Relaxed surfaces of WCoP (Pnma)

Miller indices refer to the conventional cell with roughly a = 5.8 Å, b = 3.6 Å, c = 6.7 Å. A slab's termination, or an adsorbate's site, needn't be the most stable one. Unless it was free, the lattice is the bulk crystal's, which may come from another functional.

A (210) slab (20 Co, 20 P and 20 W atoms), relaxed in r2SCAN+rVV10:
60
Lattice="6.6665 0 0 0 9.3983 0 0 0 25.1313" pbc="T T F"
P 5.825 2.077 7.333
P 4.174 6.776 7.333
W 4.619 4.233 7.817
W 5.381 8.932 7.817
Co 3.714 1.54 8.003
Co 6.286 6.239 8.003
Co 0.455 3.841 8.154
Co 2.879 8.54 8.154
W 1.144 1.13 8.519
P 2.509 3.324 8.48
W 2.189 5.829 8.519
P 0.824 8.023 8.48
P 4.09 0.261 9.681
P 5.91 4.96 9.681
W 5.51 2.415 9.838
W 4.49 7.114 9.838
Co 3.766 4.462 10.238
Co 6.234 9.161 10.238
Co 2.874 2.034 10.366
Co 0.459 6.733 10.366
W 1.149 4.054 10.709
W 2.184 8.753 10.709
P 0.811 1.555 10.934
P 2.522 6.254 10.934
P 4.133 3.16 11.921
P 5.867 7.859 11.921
W 4.452 0.615 12.143
W 5.548 5.315 12.143
Co 6.206 2.679 12.492
Co 3.794 7.379 12.492
Co 0.46 0.268 12.639
Co 2.873 4.967 12.639
W 2.215 2.332 12.988
W 1.119 7.031 12.988
P 0.8 4.487 13.21
P 2.533 9.186 13.21
P 5.855 1.392 14.198
P 4.145 6.092 14.198
W 4.482 3.592 14.422
W 5.517 8.291 14.422
Co 3.792 0.913 14.765
Co 6.207 5.612 14.765
Co 0.432 3.184 14.893
Co 2.901 7.883 14.893
W 1.157 0.532 15.293
W 2.177 5.232 15.293
P 2.577 2.686 15.45
P 0.757 7.385 15.45
W 5.522 1.817 16.613
W 4.477 6.516 16.613
P 5.842 4.323 16.651
P 4.158 9.022 16.651
Co 3.788 3.806 16.977
Co 6.212 8.505 16.977
Co 2.953 1.407 17.128
Co 0.38 6.107 17.128
W 1.286 3.414 17.314
W 2.047 8.113 17.314
P 0.841 0.87 17.798
P 2.492 5.569 17.798

A (112) slab (20 Co, 20 P and 20 W atoms), relaxed in r2SCAN+rVV10:
60
Lattice="6.8396 0 0 -2.7899 9.1345 0 0 0 25.0054" pbc="T T F"
P 3.141 8.3 7.119
P 2.265 4.63 7.425
P -0.245 6.929 7.435
Co 1.072 8.686 7.496
W 4.179 6.296 7.88
Co 1.486 2.543 7.983
W 5.806 1.431 8.104
Co 4.219 3.629 8.085
P 3.311 1.487 8.179
W -0.202 4.536 8.164
W -1.587 8.877 8.311
Co 1.686 6.535 8.584
Co -0.605 6.702 9.68
P 0.354 2.613 9.77
P 4.791 4.888 9.796
W 2.354 4.3 9.916
W 1.371 8.813 9.958
Co 6.617 0.491 10.337
Co 2.202 1.595 10.256
W 4.67 2.357 10.313
W 3.669 6.986 10.359
P 1.221 6.261 10.717
P -1.161 8.541 10.745
Co -0.207 4.431 10.806
Co 4.218 4.677 11.902
P 2.806 2.881 12.009
P 5.243 0.524 12.062
W 0.38 2.173 12.25
W -0.755 6.635 12.438
Co 1.817 7.531 12.364
W 2.78 0.365 12.567
Co -2.582 8.604 12.641
W 1.645 4.827 12.755
P 3.622 6.476 12.943
P -0.782 4.119 12.996
Co 4.647 2.323 13.103
Co 2.232 2.569 14.199
P 0.804 0.739 14.288
P 0.396 7.594 14.261
W 5.195 0.014 14.647
W 4.194 4.643 14.693
Co -0.178 5.405 14.749
Co 2.248 6.509 14.668
W -2.136 7.321 15.048
W -0.329 2.7 15.089
P 4.073 2.112 15.21
P 1.671 4.387 15.236
Co 2.63 0.298 15.326
Co 0.338 0.465 16.422
W 0.822 7.258 16.694
W 2.227 2.464 16.841
P -1.286 5.513 16.826
Co 4.646 3.371 16.92
W 3.059 5.569 16.902
Co 0.539 4.457 17.022
W 4.685 0.704 17.125
Co -1.837 7.448 17.509
P 2.27 0.071 17.57
P -0.24 2.369 17.58
P 2.934 7.835 17.886

A (111) slab (16 Co, 16 P and 16 W atoms), relaxed in r2SCAN+rVV10:
48
Lattice="6.8396 0 0 2.0249 7.3615 0 0 0 25.8176" pbc="T T F"
Co 8.105 7.015 7.589
P 5.795 3.832 7.748
Co 3.741 4.451 7.908
W 5.725 6.193 8.042
P 3.303 6.584 8.092
P 2.528 2.764 8.384
W 7.94 4.794 8.738
P 5.019 0.714 9.011
W 7.012 2.256 9.016
Co 4.477 2.754 9.625
W 2.647 0.705 9.741
Co 2.147 7.158 9.978
W 4.116 5.299 10.27
Co 6.589 6.222 10.362
Co 2.191 3.219 10.641
P 1.601 5.296 11.114
W 6.46 3.692 11.225
P 0.778 1.534 11.292
W 5.17 1.054 11.601
P 4.021 3.122 11.777
P 5.207 6.734 11.96
Co 2.625 1.403 12.435
W 2.77 6.75 12.566
Co 7.024 5.931 12.85
Co 4.631 4.819 12.968
W 2.045 4 13.251
Co 7.005 1.985 13.383
P 6.447 4.016 13.858
P 5.609 0.267 14.041
W 4.459 2.335 14.217
P 2.012 1.855 14.526
W 5.194 7.058 14.592
P 3.214 5.454 14.703
Co 0.599 0.17 15.177
Co 5.065 4.528 15.456
W 7.538 5.451 15.547
Co 2.667 3.592 15.839
W 6.983 2.683 16.077
Co 5.153 0.634 16.193
W 2.618 1.133 16.802
P 4.611 2.674 16.806
W 3.715 5.956 17.08
P 0.262 0.625 17.434
P 1.512 4.166 17.726
W 5.93 4.557 17.776
Co 7.913 6.299 17.91
P 5.859 6.918 18.07
Co 3.549 3.735 18.228

A (012) slab (20 Co, 20 P and 20 W atoms), relaxed in r2SCAN+rVV10:
60
Lattice="5.7386 0 0 0 9.992 0 0 0 26.4712" pbc="T T F"
P 1.612 6.182 7.557
Co 2.024 8.37 7.57
P 4.176 8.784 7.616
W 2.983 1.114 7.795
W 2.648 3.975 8.095
Co 3.709 6.542 8.103
P 1.162 0.017 8.699
Co 0.877 2.332 8.666
P 4.552 2.627 8.728
W 5.615 4.861 8.735
W 0.134 7.698 9.026
Co 4.917 0.32 9.241
Co 2.034 5.998 9.898
W 3.037 8.533 9.88
P 1.564 3.73 10.238
P 4.155 6.196 10.172
W 2.693 1.413 10.293
Co 3.715 3.984 10.449
Co 0.845 9.613 11.008
W 5.553 2.138 11.137
P 1.317 7.392 11.393
P 4.442 9.844 11.377
W 0.183 5.07 11.581
Co 4.924 7.634 11.613
Co 2.044 3.21 12.356
W 3.053 5.781 12.409
P 1.538 0.975 12.642
P 4.192 3.438 12.598
W 2.694 8.685 12.816
Co 3.682 1.214 12.909
Co 0.813 6.844 13.562
W 5.563 9.365 13.656
P 4.407 7.083 13.829
P 1.323 4.619 13.873
W 0.183 2.277 14.062
Co 4.914 4.848 14.115
Co 2.054 0.423 14.858
W 3.052 2.988 14.89
P 4.186 0.666 15.078
P 1.573 8.206 15.094
W 2.684 5.92 15.334
Co 3.715 8.437 15.463
Co 0.846 4.074 16.022
P 4.433 4.327 16.233
W 5.562 6.645 16.178
P 1.286 1.862 16.299
Co 4.903 2.06 16.573
W 0.168 9.517 16.591
Co 2.047 7.738 17.23
W 3.004 0.36 17.445
W 2.746 3.197 17.736
P 1.683 5.431 17.743
Co 3.747 5.726 17.805
P 4.032 8.041 17.772
Co 0.84 1.516 18.368
W 5.517 4.082 18.376
W 0.113 6.944 18.676
P 4.482 1.875 18.914
P 1.306 9.266 18.855
Co 4.893 9.68 18.901
